Relaxed crystal structures

Nb6RhAu (Pm-3), relaxed in PBEsol:
{"group": "Pm-3", "cell": {"a": 5.141}, "sites": [["Nb", "6f", 0.2452, 0, 0.5], ["Rh", "1a", 0, 0, 0], ["Au", "1b", 0.5, 0.5, 0.5]]}

NbCoRu (Imma), relaxed in r2SCAN:
{"group": "Imma", "cell": {"a": 5.135, "b": 4.784, "c": 6.958}, "sites": [["Nb", "4e", 0, 0.25, 0.3676], ["Co", "4a", 0, 0, 0], ["Ru", "4d", 0.25, 0.25, 0.75]]}
